Fe13Co2Ir (P4/mmm)

This crystal was modelled from Fe13Ir3 (P4/mmm; itself a constructed crystal) by replacing 66.7% of the Ir by Co in an ordered pattern.

Method
The geometry is from r2SCAN (500 eV cutoff) under symmetry constraints. Values from the hybrid HSE06 and PBEsol follow a separate relaxation.

Computing times, on virtual CPUs of a shared AMD EPYC server
Method | k-points | One run
r2SCAN | 6×6×6 | 2.4 min on 2 CPUs
PBEsol | 6×6×6 | 94 s on 2 CPUs
r2SCAN+rVV10 | 6×6×6 | 85 s on 2 CPUs
HSE06 | 6×6×6 | 2.5 min on 16 CPUs
PBEsol+DMFT (w2dynamics) | 6×6×6 | not given
One run is the wall time to compute the 16-atom cell from scratch, at fixed geometry with those k-points, plus any analysis of its bands, orbitals and charges, which differs between methods. DMFT's k-points and times are for primitive cells, which can have fewer atoms, and one run covers its bands and all the iterations of its loop.

r2SCAN tends to overstate a metal's moments. HSE06 tends to make a metal's bands too wide and its moments too large, so a GGA is often nearer to measurement. The density of states is a broadened average over interpolated bands, and can be 20% or more from the value at the Fermi level itself. The spins were started parallel, and another order may lie lower.

Properties
Formation energy (eV/atom): r2SCAN gives −0.109, HSE06 gives −0.174, PBEsol gives −0.006
Spin moment per atom (μB): r2SCAN gives 2.45, HSE06 gives 2.63, PBEsol gives 2.21
Volume per atom (Å³): r2SCAN gives 11.83, HSE06 gives 12.36, PBEsol gives 11.28
Bulk modulus (GPa): r2SCAN gives 195, PBEsol gives 212
Density of states within 0.4 eV of E_F (states/eV per atom): r2SCAN gives 0.55, HSE06 gives 0.40, PBEsol gives 0.82
Shear modulus (GPa): r2SCAN gives 91, PBEsol gives 104

It has no band gap in r2SCAN, and the states at the Fermi level are mainly Fe d. It has none in HSE06 either. Dynamical mean-field theory (PBEsol+DMFT in w2dynamics; U = 7.3 eV and J = 0.88 eV on Co d; U = 6.6 eV and J = 0.82 eV on Fe d) describes the paramagnet at 600 K. Such results depend on U and J. The paramagnet is a bad metal, in which d electrons of Fe scatter too strongly to form quasiparticles, so it has no mass enhancement. It has unscreened d moments of up to 2.2 μB.

Stability
At 0 K, PBEsol finds no imaginary vibration at the zone centre.

Structure
data_Fe13Co2Ir
_symmetry_space_group_name_H-M 'P4/mmm'
_symmetry_Int_Tables_number 123
_cell_length_a 5.742
_cell_length_b 5.742
_cell_length_c 5.74
_cell_angle_alpha 90
_cell_angle_beta 90
_cell_angle_gamma 90
loop_
_atom_site_label
_atom_site_fract_x
_atom_site_fract_y
_atom_site_fract_z
Fe1 0 0 0
Fe2 0 0.5 0.5
Fe3 0 0.5 0
Fe4 0.2466 0.2466 0.2469
Co1 0 0 0.5
Co2 0.5 0.5 0
Ir1 0.5 0.5 0.5